Relaxed point defects in HgZn2S2Se (Cmc21)

Each is one defect in a periodic cell, named by the atoms that it adds and removes. Nearby atoms may have rearranged, and its site needn't be the most stable one. Unless it was free, the lattice is the bulk crystal's, which may come from another functional.

S in place of one Hg atom (Hg7S17Se8Zn16, charge +2), loosely relaxed in r2SCAN+rVV10:
48
Lattice="5.9887 -3.4285 6.4746 5.9887 -3.4285 -6.4746 5.9887 10.2856 0" pbc="T T T"
Se 5.989 -2.247 -4.088
S 8.143 1.065 -4.07
S 9.75 4.486 -4.022
Se 11.971 1.336 -3.806
Zn 8.225 -1.053 -3.231
Zn 3.773 -1.044 -3.236
Hg 5.981 2.178 -3.226
Hg 11.978 5.316 -3.215
Zn 9.841 2.326 -3.125
Zn 8.048 5.782 -3.101
S 3.9 -1.053 -0.912
S 8.186 -1.076 -0.905
S 9.733 -4.529 -0.763
S 9.793 2.398 -0.805
S 14.096 2.389 -0.813
S 8.112 5.87 -0.785
Se 11.996 -1.35 -0.618
Se 6.044 2.132 -0.594
Se 11.933 5.58 -0.612
Se 5.993 9.206 -0.471
Hg 6.064 -2.132 -0.029
Hg 11.923 1.222 -0.012
Hg 5.976 4.692 0.043
S 11.992 -5.789 0.116
Zn 9.894 -2.358 0.061
Zn 14.116 -2.335 0.084
Zn 3.977 1.063 0.074
Zn 8.122 1.06 0.083
Zn 9.816 4.534 0.101
Zn 14.004 4.491 0.125
Zn 8.282 7.964 0.122
Zn 15.662 1.058 0.158
S 9.819 -2.359 2.391
S 3.861 1.009 2.406
S 8.178 1.036 2.421
S 9.814 4.488 2.447
S 8.218 7.916 2.431
S 14.066 4.485 2.453
Se 6.014 -2.031 2.636
Se 11.976 1.317 2.635
Hg 11.916 5.72 3.063
Hg 6.026 2.173 3.208
Zn 9.872 2.332 3.319
Zn 8.099 5.761 3.335
Zn 3.896 -1.078 3.405
Zn 8.144 -1.079 3.368
S 8.26 -1.069 5.685
S 9.842 2.414 5.653

S in place of one Hg atom (Hg7S17Se8Zn16, charge +1, atomic moments summing to 0.7 μB), relaxed in r2SCAN+rVV10:
48
Lattice="5.9887 -3.4285 6.4746 5.9887 -3.4285 -6.4746 5.9887 10.2856 0" pbc="T T T"
S 8.137 1.054 -4.091
S 9.745 4.476 -4.026
Se 5.992 -2.32 -3.921
Se 11.975 1.334 -3.812
Hg 5.972 2.168 -3.253
Zn 3.812 -1.069 -3.227
Zn 8.183 -1.075 -3.242
Zn 9.831 2.316 -3.14
Hg 11.983 5.238 -3.144
Zn 8.051 5.78 -3.105
S 3.88 -1.037 -0.898
S 8.164 -1.03 -0.91
S 9.717 -4.453 -0.82
S 9.815 2.408 -0.816
S 14.116 2.422 -0.803
S 8.118 5.84 -0.786
Se 11.987 -1.322 -0.62
Se 6.042 2.129 -0.613
Se 11.929 5.564 -0.562
Se 5.996 9.05 -0.431
Zn 9.864 -2.338 0.026
Hg 6.054 -2.122 -0.025
Zn 3.919 1.121 0.018
Hg 11.955 1.241 -0.027
Hg 5.957 4.681 0.026
Zn 14.116 -2.335 0.056
Zn 8.132 1.092 0.065
Zn 15.723 1.095 0.137
Zn 9.819 4.529 0.124
Zn 14.064 4.55 0.116
Zn 8.246 7.956 0.1
S 11.997 -5.981 0.298
S 9.825 -2.381 2.363
S 3.849 1.037 2.355
S 8.176 1.063 2.391
S 8.219 7.907 2.421
S 9.828 4.49 2.469
S 14.072 4.49 2.46
Se 6.016 -2.005 2.638
Se 11.972 1.318 2.629
Hg 11.935 5.754 3.094
Hg 6.004 2.154 3.21
Zn 8.181 -1.058 3.336
Zn 9.87 2.33 3.326
Zn 8.107 5.763 3.346
Zn 3.871 -1.038 3.384
S 8.262 -0.999 5.613
S 9.836 2.436 5.656

S in place of one Zn atom (Hg8S17Se8Zn15, charge +2), loosely relaxed in r2SCAN+rVV10:
48
Lattice="5.9887 -3.4285 6.4746 5.9887 -3.4285 -6.4746 5.9887 10.2856 0" pbc="T T T"
S 8.02 1.055 -4.117
S 9.755 4.432 -4.054
Se 6.164 -1.985 -3.899
Se 11.979 1.331 -3.824
S 7.999 -0.916 -3.308
Zn 3.837 -1.007 -3.106
Zn 9.879 2.307 -3.105
Hg 5.745 2.386 -3.144
Hg 11.97 5.188 -3.13
Zn 8.119 5.778 -3.098
S 9.806 -4.484 -0.784
S 3.814 -1.089 -0.822
S 9.796 2.359 -0.804
S 14.163 2.38 -0.819
S 8.163 5.788 -0.794
Se 11.951 -1.307 -0.606
S 8.107 -1.059 -0.596
Se 6.026 2.104 -0.575
Se 11.981 5.54 -0.568
Se 5.988 8.948 -0.557
Hg 12.012 -5.611 -0.289
Zn 14.053 -2.36 -0.087
Hg 11.998 1.284 -0.066
Hg 5.952 -2.169 0.02
Zn 3.922 1.055 0.008
Hg 6.007 4.697 0.007
Zn 9.88 -2.349 0.095
Zn 15.838 1.079 0.087
Zn 9.865 4.502 0.1
Zn 14.1 4.494 0.109
Zn 8.098 7.913 0.089
Zn 8.13 1.099 0.175
S 3.887 0.972 2.322
S 9.802 -2.364 2.418
S 9.844 4.488 2.426
S 14.23 4.475 2.437
S 8.181 7.891 2.418
S 8.159 1.107 2.481
Se 12.002 1.408 2.595
Se 5.961 -2.115 2.67
Hg 5.957 2.191 3.218
Hg 12.01 5.556 3.243
Zn 8.068 -1.058 3.266
Zn 8.142 5.747 3.333
Zn 3.846 -1.102 3.374
Zn 9.882 2.377 3.359
S 8.202 -1.077 5.613
S 9.821 2.364 5.687

S in place of one Zn atom (Hg8S17Se8Zn15, charge +1, atomic moments summing to 0.7 μB), loosely relaxed in r2SCAN+rVV10:
48
Lattice="5.9887 -3.4285 6.4746 5.9887 -3.4285 -6.4746 5.9887 10.2856 0" pbc="T T T"
S 7.934 1.244 -4.198
S 9.78 4.452 -4.051
Se 6.066 -1.953 -3.936
Se 11.956 1.307 -3.811
S 7.854 -0.712 -3.429
Zn 3.864 -1.027 -3.102
Zn 9.859 2.317 -3.114
Hg 5.726 2.423 -3.113
Hg 11.999 5.251 -3.117
Zn 8.117 5.774 -3.107
S 9.817 -4.504 -0.782
S 3.832 -1.114 -0.813
S 9.789 2.349 -0.808
S 14.156 2.372 -0.812
S 8.158 5.775 -0.799
Se 11.953 -1.325 -0.642
S 8.198 -1.098 -0.618
Se 6.041 2.08 -0.561
Se 11.977 5.565 -0.554
Se 5.999 8.936 -0.561
Hg 12.028 -5.608 -0.225
Zn 14.074 -2.329 -0.112
Hg 11.986 1.24 -0.082
Hg 6.032 -2.09 0.025
Hg 6.005 4.669 0.022
Zn 9.904 -2.378 0.146
Zn 3.943 1.018 0.079
Zn 15.85 1.081 0.084
Zn 9.869 4.491 0.089
Zn 14.096 4.499 0.102
Zn 8.108 7.905 0.091
Zn 8.145 1.027 0.175
S 3.903 0.895 2.355
S 9.813 4.502 2.418
S 14.228 4.466 2.433
S 8.185 7.888 2.42
S 9.802 -2.362 2.462
S 8.153 1.084 2.49
Se 11.988 1.435 2.582
Se 5.997 -2.18 2.682
Hg 5.891 2.131 3.177
Hg 12.014 5.518 3.241
Zn 8.067 -1.075 3.317
Zn 9.86 2.385 3.331
Zn 8.106 5.755 3.338
Zn 3.903 -1.138 3.371
S 8.23 -1.078 5.659
S 9.851 2.377 5.656

Se in place of one Hg atom (Hg7S16Se9Zn16, charge +2), loosely relaxed in r2SCAN+rVV10:
48
Lattice="5.9887 -3.4285 6.4746 5.9887 -3.4285 -6.4746 5.9887 10.2856 0" pbc="T T T"
S 8.147 1.066 -4.059
Se 5.999 -2.191 -4.031
S 9.763 4.483 -4.037
Se 11.973 1.34 -3.812
Zn 8.193 -1.061 -3.225
Zn 3.806 -1.047 -3.223
Hg 5.987 2.199 -3.229
Hg 11.972 5.353 -3.229
Zn 9.85 2.331 -3.126
Zn 8.066 5.775 -3.109
S 3.897 -1.064 -0.896
S 8.173 -1.074 -0.892
S 9.749 -4.533 -0.754
S 9.795 2.392 -0.805
S 14.109 2.382 -0.822
S 8.119 5.848 -0.793
Se 11.983 -1.348 -0.615
Se 6.027 2.123 -0.59
Se 11.947 5.575 -0.619
Se 6.004 9.104 -0.533
Se 12.004 -5.643 -0.005
Hg 6.053 -2.135 -0.001
Hg 11.938 1.242 -0.014
Hg 5.982 4.69 0.035
Zn 9.879 -2.326 0.085
Zn 14.099 -2.302 0.108
Zn 3.989 1.03 0.1
Zn 8.118 1.062 0.087
Zn 15.726 1.085 0.133
Zn 9.828 4.53 0.096
Zn 13.992 4.466 0.133
Zn 8.243 7.959 0.103
S 9.817 -2.354 2.41
S 3.858 1.011 2.42
S 8.168 1.033 2.428
S 9.801 4.478 2.438
S 8.203 7.92 2.421
S 14.097 4.483 2.451
Se 11.976 1.333 2.634
Se 6.005 -2.07 2.661
Hg 11.923 5.649 3.104
Hg 6.021 2.184 3.206
Zn 8.12 -1.086 3.349
Zn 9.862 2.329 3.328
Zn 8.098 5.768 3.327
Zn 3.894 -1.091 3.376
S 8.231 -1.086 5.71
S 9.83 2.405 5.663

Se in place of one Hg atom (Hg7S16Se9Zn16, charge +1, atomic moments summing to 0.7 μB), relaxed in r2SCAN+rVV10:
48
Lattice="5.9887 -3.4285 6.4746 5.9887 -3.4285 -6.4746 5.9887 10.2856 0" pbc="T T T"
Se 6.286 -2.463 -6.231
S 8.132 1.047 -4.074
S 9.753 4.48 -4.038
Se 5.969 -2.25 -3.821
Se 11.969 1.339 -3.822
Hg 5.965 2.179 -3.26
Zn 3.803 -1.063 -3.201
Zn 8.144 -1.083 -3.194
Hg 11.974 5.283 -3.155
Zn 9.831 2.323 -3.146
Zn 8.058 5.784 -3.123
S 3.838 -1.043 -0.87
S 8.167 -1.039 -0.868
S 9.773 -4.48 -0.804
S 9.813 2.399 -0.819
S 14.115 2.413 -0.813
S 8.139 5.805 -0.803
Se 11.977 -1.319 -0.621
Se 6.038 2.119 -0.617
Se 11.95 5.562 -0.562
Se 5.982 8.964 -0.534
Zn 9.869 -2.354 0.043
Hg 6.024 -2.124 -0.047
Zn 3.939 1.102 0.046
Hg 11.958 1.253 -0.025
Hg 5.971 4.682 0.014
Zn 14.093 -2.311 0.077
Zn 8.132 1.091 0.076
Zn 15.725 1.088 0.127
Zn 9.842 4.519 0.12
Zn 14.084 4.543 0.109
Zn 8.19 7.919 0.093
S 9.812 -2.377 2.38
S 3.824 1.044 2.375
S 8.158 1.079 2.403
S 14.08 4.494 2.448
S 8.201 7.914 2.416
S 9.816 4.491 2.458
Se 5.994 -2.02 2.622
Se 11.967 1.326 2.629
Hg 11.934 5.731 3.119
Hg 5.979 2.169 3.207
Zn 8.14 -1.055 3.289
Zn 9.862 2.34 3.328
Zn 8.099 5.769 3.336
Zn 3.863 -1.044 3.384
S 8.271 -0.993 5.6
S 9.824 2.414 5.66

Se in place of one Zn atom (Hg8S16Se9Zn15, charge +2), relaxed in r2SCAN+rVV10:
48
Lattice="5.9887 -3.4285 6.4746 5.9887 -3.4285 -6.4746 5.9887 10.2856 0" pbc="T T T"
S 8.074 1.197 -4.136
S 9.791 4.491 -4.065
Se 6.059 -2.121 -3.87
Se 11.973 1.356 -3.857
Se 8.082 -1.037 -3.158
Hg 5.839 2.333 -3.186
Hg 11.996 5.327 -3.178
Zn 3.845 -1.017 -3.108
Zn 9.885 2.37 -3.135
Zn 8.122 5.786 -3.111
S 9.813 -4.495 -0.78
S 3.796 -1.062 -0.812
S 9.791 2.339 -0.829
S 14.15 2.378 -0.825
S 8.174 5.789 -0.804
Se 11.939 -1.295 -0.619
S 8.047 -1.111 -0.609
Se 5.993 2.119 -0.578
Se 11.977 5.492 -0.575
Se 5.982 8.939 -0.569
Hg 12.026 -5.627 -0.239
Zn 14.058 -2.307 -0.028
Zn 3.889 1.085 0.008
Hg 11.99 1.297 -0.033
Hg 5.994 4.728 -0.033
Zn 9.894 -2.364 0.097
Hg 5.823 -2.277 0.075
Zn 8.095 1.111 0.12
Zn 15.828 1.081 0.077
Zn 9.848 4.47 0.093
Zn 14.106 4.484 0.117
Zn 8.09 7.912 0.087
S 9.823 -2.365 2.417
S 3.9 0.974 2.36
S 8.171 1.07 2.433
S 9.819 4.495 2.414
S 14.212 4.487 2.439
S 8.193 7.9 2.412
Se 11.999 1.4 2.614
Se 5.998 -2.128 2.684
Hg 6.058 2.247 3.229
Hg 11.99 5.531 3.24
Zn 8.104 -1.072 3.292
Zn 9.874 2.376 3.324
Zn 8.118 5.762 3.33
Zn 3.883 -1.148 3.382
S 8.181 -1.033 5.638
S 9.813 2.38 5.648

Se in place of one Zn atom (Hg8S16Se9Zn15, charge +1, atomic moments summing to 0.7 μB), loosely relaxed in r2SCAN+rVV10:
48
Lattice="5.9887 -3.4285 6.4746 5.9887 -3.4285 -6.4746 5.9887 10.2856 0" pbc="T T T"
S 8.097 1.292 -4.211
S 9.812 4.512 -4.057
Se 5.936 -2.185 -3.917
Se 11.976 1.33 -3.832
Hg 5.883 2.343 -3.225
Hg 12.021 5.396 -3.193
Zn 3.848 -1.089 -3.138
Zn 9.888 2.379 -3.147
Zn 8.109 5.779 -3.127
Se 7.686 -0.768 -2.948
S 9.834 -4.524 -0.795
S 3.82 -1.074 -0.826
S 9.802 2.337 -0.828
S 14.165 2.37 -0.82
S 8.174 5.782 -0.815
Se 11.976 -1.325 -0.657
Se 6.029 2.084 -0.605
Se 11.987 5.51 -0.583
Se 6.004 8.937 -0.576
S 8.146 -1.147 -0.528
Hg 12.066 -5.616 -0.221
Zn 14.104 -2.318 -0.067
Hg 12.001 1.245 -0.065
Hg 6.017 4.676 0.001
Zn 9.974 -2.424 0.135
Hg 5.875 -2.232 0.098
Zn 3.92 1.064 0.069
Zn 15.856 1.081 0.089
Zn 9.865 4.477 0.077
Zn 14.106 4.488 0.104
Zn 8.112 7.91 0.084
Zn 8.126 1.085 0.163
S 9.847 -2.394 2.448
S 3.827 0.987 2.368
S 9.799 4.502 2.402
S 14.151 4.481 2.428
S 8.2 7.895 2.411
S 8.156 1.091 2.47
Se 11.983 1.417 2.585
Se 6.006 -2.135 2.709
Hg 5.894 2.155 3.158
Hg 11.96 5.541 3.237
Zn 3.887 -1.088 3.343
Zn 8.126 -1.073 3.282
Zn 9.869 2.388 3.321
Zn 8.104 5.767 3.333
S 8.221 -1.051 5.624
S 9.862 2.385 5.64

Hg in place of one S atom (Hg9S15Se8Zn16, charge +2), loosely relaxed in r2SCAN+rVV10:
48
Lattice="5.9887 -3.4285 6.4746 5.9887 -3.4285 -6.4746 5.9887 10.2856 0" pbc="T T T"
S 8.171 1.114 -4.086
S 9.799 4.495 -4.049
Se 5.97 -2.14 -3.822
Se 12.014 1.37 -3.845
Zn 8.081 -1.091 -3.664
Hg 6.018 2.246 -3.272
Hg 11.995 5.517 -3.329
Zn 9.9 2.366 -3.167
Zn 3.874 -1.07 -3.145
Zn 8.141 5.813 -3.12
S 9.84 -4.503 -0.823
Hg 8.134 -1.086 -0.836
S 3.782 -1.022 -0.827
S 9.857 2.352 -0.837
S 14.194 2.4 -0.836
S 8.209 5.806 -0.806
Se 12.033 5.457 -0.659
Se 12.024 -1.238 -0.592
Se 5.993 2.136 -0.622
Se 5.982 8.942 -0.604
Hg 12.045 -5.658 -0.05
Zn 14.138 -2.306 0.043
Hg 6.023 4.776 -0.011
Hg 5.574 -2.445 0.139
Zn 3.913 1.099 0.084
Zn 15.846 1.09 0.109
Hg 12.06 1.373 0.056
Zn 9.899 4.5 0.079
Zn 14.151 4.499 0.128
Zn 8.077 7.936 0.083
Zn 10.269 -2.574 0.254
Zn 8.089 1.52 0.277
S 3.894 1.045 2.416
S 9.83 4.497 2.399
S 14.167 4.509 2.431
S 8.208 7.928 2.403
S 9.844 -2.351 2.465
S 8.175 1.096 2.485
Se 6.04 -2.098 2.663
Se 12.014 1.374 2.671
Hg 5.993 2.258 3.244
Hg 11.983 5.559 3.232
Zn 3.903 -1.087 3.323
Zn 8.129 -1.05 3.338
Zn 9.905 2.39 3.343
Zn 8.146 5.796 3.313
S 8.186 -1.035 5.665
S 9.849 2.401 5.653

Hg in place of one S atom (Hg9S15Se8Zn16, charge -2), loosely relaxed in r2SCAN+rVV10:
48
Lattice="5.9887 -3.4285 6.4746 5.9887 -3.4285 -6.4746 5.9887 10.2856 0" pbc="T T T"
S 8.14 1.185 -4.201
S 9.825 4.476 -3.996
Se 5.979 -2.133 -3.806
Zn 8.093 -1.074 -3.776
Se 11.973 1.317 -3.773
Hg 5.922 2.133 -3.236
Zn 3.842 -1.091 -3.056
Zn 8.112 5.772 -3.106
Zn 9.858 2.323 -3.038
Hg 11.98 5.543 -3.021
Hg 9.192 -0.475 -1.535
S 9.868 -4.688 -0.81
S 3.972 -1.181 -0.781
S 14.075 2.358 -0.764
S 8.201 5.795 -0.794
S 9.758 2.482 -0.706
Se 5.943 2.243 -0.59
Se 6.009 8.826 -0.563
Se 11.857 -1.463 -0.476
Se 12.021 5.777 -0.455
Hg 12.052 -5.731 -0.016
Zn 14.079 -2.304 -0.038
Hg 7.005 -1.573 0.024
Zn 3.954 0.956 -0.032
Hg 11.894 1.189 0.002
Hg 5.924 4.813 -0.004
Zn 9.448 -2.627 0.103
Zn 15.812 1.121 0.149
Zn 13.998 4.511 0.09
Zn 9.993 4.619 0.098
Zn 8.205 7.933 0.09
Zn 7.871 1.048 0.162
S 3.874 0.951 2.295
S 9.808 4.527 2.437
S 14.151 4.466 2.439
S 8.113 7.902 2.441
S 9.753 -2.413 2.458
S 8.156 1.062 2.502
Se 5.943 -2.11 2.621
Se 11.979 1.339 2.664
Zn 3.856 -1.14 3.348
Hg 5.974 2.149 3.331
Zn 9.868 2.396 3.304
Hg 11.99 5.663 3.254
Zn 8.023 -1.122 3.376
Zn 8.1 5.772 3.373
S 9.716 2.474 5.611
S 8.199 -1.084 5.694

Hg in place of one S atom (Hg9S15Se8Zn16, charge +1, atomic moments summing to 0.6 μB), relaxed in r2SCAN+rVV10:
48
Lattice="5.9887 -3.4285 6.4746 5.9887 -3.4285 -6.4746 5.9887 10.2856 0" pbc="T T T"
S 8.172 1.116 -4.095
S 9.812 4.499 -4.036
Se 5.98 -2.139 -3.781
Se 11.989 1.337 -3.836
Zn 8.109 -1.096 -3.671
Hg 5.993 2.214 -3.271
Zn 9.89 2.37 -3.157
Hg 11.992 5.502 -3.16
Zn 3.844 -1.083 -3.141
Zn 8.132 5.796 -3.117
Hg 8.445 -0.949 -0.968
S 9.811 -4.526 -0.806
S 3.695 -1.057 -0.848
S 9.845 2.406 -0.825
S 14.16 2.376 -0.821
S 8.174 5.798 -0.801
Se 12.069 -1.268 -0.601
Se 5.98 2.089 -0.619
Se 11.995 5.573 -0.553
Se 5.962 8.942 -0.597
Hg 6.008 -1.995 -0.077
Hg 12.024 -5.663 0.026
Zn 14.18 -2.308 0.038
Zn 3.866 1.037 0.033
Hg 12.011 1.343 0.036
Hg 6.018 4.711 -0.014
Zn 15.842 1.101 0.122
Zn 14.062 4.497 0.107
Zn 9.91 4.563 0.095
Zn 8.055 7.919 0.119
Zn 10.276 -2.582 0.233
Zn 8.098 1.5 0.28
S 9.821 -2.364 2.445
S 3.887 0.999 2.371
S 9.81 4.486 2.416
S 14.152 4.48 2.421
S 8.168 7.91 2.436
S 8.172 1.063 2.49
Se 5.989 -2.134 2.646
Se 12.004 1.35 2.66
Hg 5.962 2.214 3.225
Hg 11.983 5.587 3.224
Zn 3.901 -1.127 3.339
Zn 8.051 -1.112 3.338
Zn 9.899 2.377 3.342
Zn 8.12 5.773 3.331
S 8.17 -1.031 5.666
S 9.872 2.409 5.653

Hg in place of one S atom (Hg9S15Se8Zn16, charge -1, atomic moments summing to 0.6 μB), relaxed in r2SCAN+rVV10:
48
Lattice="5.9887 -3.4285 6.4746 5.9887 -3.4285 -6.4746 5.9887 10.2856 0" pbc="T T T"
S 8.127 1.181 -4.18
S 9.821 4.478 -4.009
Se 5.966 -2.141 -3.806
Zn 8.072 -1.076 -3.781
Se 11.963 1.312 -3.784
Hg 5.926 2.176 -3.268
Zn 9.848 2.342 -3.06
Zn 8.11 5.769 -3.113
Zn 3.843 -1.101 -3.048
Hg 11.978 5.529 -3.031
Hg 9.22 -0.458 -1.545
S 9.798 -4.596 -0.803
S 4.002 -1.19 -0.772
S 14.107 2.355 -0.779
S 8.176 5.817 -0.794
S 9.767 2.461 -0.718
Se 5.944 2.179 -0.618
Se 6.016 8.881 -0.566
Se 11.898 -1.451 -0.488
Se 12.002 5.75 -0.458
Hg 11.973 -5.683 -0.014
Zn 14.12 -2.325 -0.017
Hg 6.971 -1.653 -0.005
Zn 3.914 0.95 -0.034
Hg 11.937 1.202 -0.02
Hg 5.985 4.761 0.011
Zn 15.841 1.105 0.133
Zn 13.989 4.501 0.102
Zn 9.954 4.62 0.101
Zn 8.203 7.967 0.1
Zn 9.552 -2.546 0.183
Zn 7.921 1.107 0.188
S 3.862 0.963 2.301
S 9.804 4.503 2.434
S 14.146 4.469 2.447
S 8.108 7.897 2.442
S 9.749 -2.399 2.495
S 8.15 1.041 2.497
Se 5.917 -2.121 2.635
Se 11.977 1.342 2.645
Hg 11.981 5.641 3.247
Zn 3.837 -1.13 3.343
Hg 5.962 2.145 3.309
Zn 9.869 2.377 3.315
Zn 7.986 -1.137 3.386
Zn 8.105 5.766 3.359
S 9.793 2.425 5.633
S 8.169 -1.094 5.7

Hg in place of one Se atom (Hg9S16Se7Zn16, charge -2), relaxed in r2SCAN+rVV10:
48
Lattice="5.9887 -3.4285 6.4746 5.9887 -3.4285 -6.4746 5.9887 10.2856 0" pbc="T T T"
Hg 6.99 -2.728 -5.287
S 8.396 1.202 -4.148
S 9.691 4.473 -4.14
Hg 10.906 6.719 -3.415
Hg 5.986 -0.956 -3.253
Hg 5.965 1.941 -3.275
Zn 8.549 -0.907 -3.219
Zn 7.945 5.712 -3.237
Zn 3.391 -1.213 -3.085
Zn 10.035 2.461 -3.15
S 8.255 -1.076 -0.871
S 14.152 2.388 -0.873
Se 11.991 5.532 -0.914
S 8.169 5.817 -0.892
S 9.985 -4.626 -0.765
S 3.709 -1.039 -0.757
S 9.875 2.394 -0.834
Se 6.059 2.13 -0.608
Se 11.995 -1.365 -0.546
Hg 5.97 -2.288 -0.053
Hg 12.052 1.241 -0.053
Zn 9.852 -2.506 0.029
Zn 14.178 -2.369 0.012
Zn 3.912 1.142 0.038
Zn 8.17 1.062 0.024
Zn 15.872 1.106 0.036
Zn 9.952 4.589 -0.005
Zn 14.088 4.598 -0.047
Hg 6.009 4.736 -0.046
Zn 8.026 7.908 0.178
S 13.772 4.43 2.297
S 9.753 4.475 2.317
S 9.608 -2.485 2.354
S 4.042 1.032 2.411
S 8.238 1.036 2.354
S 8.04 7.981 2.467
Se 5.932 -2.015 2.569
Se 11.896 1.14 2.608
Se 6.058 4.74 2.611
Zn 8.067 -1.076 3.321
Hg 6.153 2.156 3.287
Zn 9.907 2.366 3.253
Hg 11.762 5.746 3.286
Zn 8.123 5.864 3.262
Zn 3.764 -1.117 3.416
S 8.199 -1.037 5.6
S 9.841 2.401 5.572
Se 11.959 5.556 5.853

Hg in place of one Se atom (Hg9S16Se7Zn16, charge -4), loosely relaxed in r2SCAN+rVV10:
48
Lattice="5.9887 -3.4285 6.4746 5.9887 -3.4285 -6.4746 5.9887 10.2856 0" pbc="T T T"
S 8.421 1.186 -4.171
S 9.843 4.574 -4.055
Se 12.019 1.329 -3.809
Hg 5.859 -1.927 -3.401
Hg 12.249 5.756 -3.432
Zn 8.225 -0.922 -3.186
Zn 9.972 2.488 -3.157
Zn 7.993 5.682 -3.206
Zn 3.518 -1.136 -3.15
Hg 5.971 0.794 -2.878
S 9.584 -4.467 -0.963
S 8.157 5.79 -0.859
S 8.297 -0.971 -0.796
S 14.089 2.349 -0.761
S 9.891 2.402 -0.82
S 3.633 -1.007 -0.746
Se 12.01 -1.378 -0.622
Se 11.899 5.49 -0.588
Se 6.033 2.131 -0.549
Hg 5.988 -2.156 -0.282
Zn 9.88 -2.43 0.046
Zn 14.196 -2.298 0.031
Hg 5.965 4.727 -0.006
Zn 3.845 1.137 0.071
Zn 8.164 1.147 0.083
Zn 15.894 1.156 0.112
Zn 9.839 4.528 0.13
Zn 14.002 4.524 0.088
Zn 7.978 7.901 0.083
Hg 11.964 1.173 0.209
Hg 12.068 -5.114 0.377
S 9.588 -2.444 2.309
S 3.793 1.091 2.396
S 8.283 1.131 2.38
S 9.8 4.4 2.434
S 13.865 4.407 2.411
S 8.296 7.697 2.361
Se 5.951 -1.954 2.491
Se 12.006 0.933 2.794
Zn 3.798 -1.071 3.25
Zn 8.099 -1.005 3.201
Hg 6.015 2.093 3.161
Zn 10.081 2.279 3.29
Hg 11.85 5.8 3.303
Zn 8.128 5.665 3.403
S 8.417 -0.885 5.45
S 9.859 2.489 5.603
Se 11.955 5.667 5.929

Hg in place of one Se atom (Hg9S16Se7Zn16, charge +1, atomic moments summing to 0.6 μB), loosely relaxed in r2SCAN+rVV10:
48
Lattice="5.9887 -3.4285 6.4746 5.9887 -3.4285 -6.4746 5.9887 10.2856 0" pbc="T T T"
S 8.149 1.12 -4.069
S 9.738 4.465 -4.066
Hg 5.969 -1.908 -3.902
Se 11.971 1.354 -3.83
Hg 11.972 5.647 -3.36
Hg 5.996 2.235 -3.206
Zn 3.538 -0.854 -3.059
Zn 8.41 -0.879 -3.061
Zn 9.871 2.385 -3.135
Zn 8.103 5.765 -3.12
S 9.775 -4.457 -0.8
S 3.845 -1.032 -0.816
S 8.137 -1.035 -0.81
S 9.804 2.383 -0.814
S 14.158 2.397 -0.812
S 8.17 5.82 -0.807
Se 11.978 -1.295 -0.599
Se 5.994 2.142 -0.578
Se 11.969 5.487 -0.615
Se 6.001 8.975 -0.524
Hg 11.991 -5.57 -0.424
Hg 6 -2.28 -0.05
Hg 11.987 1.308 -0.013
Hg 6.003 4.741 0.002
Zn 9.881 -2.308 0.07
Zn 14.095 -2.298 0.078
Zn 3.906 1.108 0.09
Zn 8.102 1.116 0.092
Zn 15.811 1.085 0.112
Zn 9.858 4.518 0.109
Zn 14.071 4.513 0.108
Zn 8.158 7.932 0.119
S 9.814 -2.283 2.401
S 3.806 1.054 2.418
S 8.155 1.114 2.415
S 9.806 4.486 2.434
S 14.15 4.488 2.44
S 8.223 7.872 2.417
Se 6.005 -2.073 2.629
Se 11.974 1.356 2.635
Hg 6.008 2.219 3.228
Zn 3.857 -1.087 3.326
Zn 8.097 -1.004 3.301
Zn 9.875 2.364 3.335
Hg 11.92 5.608 3.272
Zn 8.106 5.766 3.342
S 8.201 -1.013 5.653
S 9.82 2.392 5.656

Hg in place of one Se atom (Hg9S16Se7Zn16, charge -1, atomic moments summing to 0.6 μB), relaxed in r2SCAN+rVV10:
48
Lattice="5.9887 -3.4285 6.4746 5.9887 -3.4285 -6.4746 5.9887 10.2856 0" pbc="T T T"
S 8.343 1.216 -4.05
S 9.749 4.504 -4.098
Hg 6.266 -1.368 -4.047
Hg 6.031 2.016 -3.229
Zn 7.993 5.733 -3.201
Zn 10.022 2.483 -3.116
Hg 10.949 6.659 -3.092
Zn 3.65 -1.3 -3.023
Zn 8.499 -0.847 -3.008
S 9.741 -4.492 -0.898
S 14.181 2.373 -0.852
S 9.879 2.386 -0.799
S 8.182 5.814 -0.849
S 3.818 -1.04 -0.724
S 8.246 -1.049 -0.734
Se 11.981 5.486 -0.729
Se 6.007 8.824 -0.702
Se 6.062 2.104 -0.584
Se 12.022 -1.363 -0.537
Hg 11.967 -5.751 -0.084
Hg 6.026 -2.277 -0.031
Hg 12.057 1.262 -0.011
Zn 14.064 4.518 0.04
Hg 6.036 4.716 -0.014
Zn 9.912 -2.441 0.108
Zn 14.175 -2.371 0.093
Zn 3.92 1.125 0.099
Zn 8.175 1.103 0.105
Zn 15.87 1.083 0.089
Zn 9.906 4.549 0.078
Zn 8.116 7.919 0.195
S 8.231 1.023 2.422
S 3.91 1.092 2.432
S 9.702 4.477 2.391
S 13.905 4.467 2.364
S 9.837 -2.571 2.451
S 7.947 8.037 2.459
Se 5.985 -2.018 2.633
Se 11.914 1.216 2.641
Se 6.038 4.727 2.643
Hg 11.794 5.697 3.143
Zn 3.742 -1.096 3.259
Zn 8.186 -1.133 3.313
Hg 6.103 2.135 3.283
Zn 9.886 2.37 3.33
Zn 8.086 5.919 3.281
S 8.284 -1.024 5.6
S 9.848 2.376 5.647
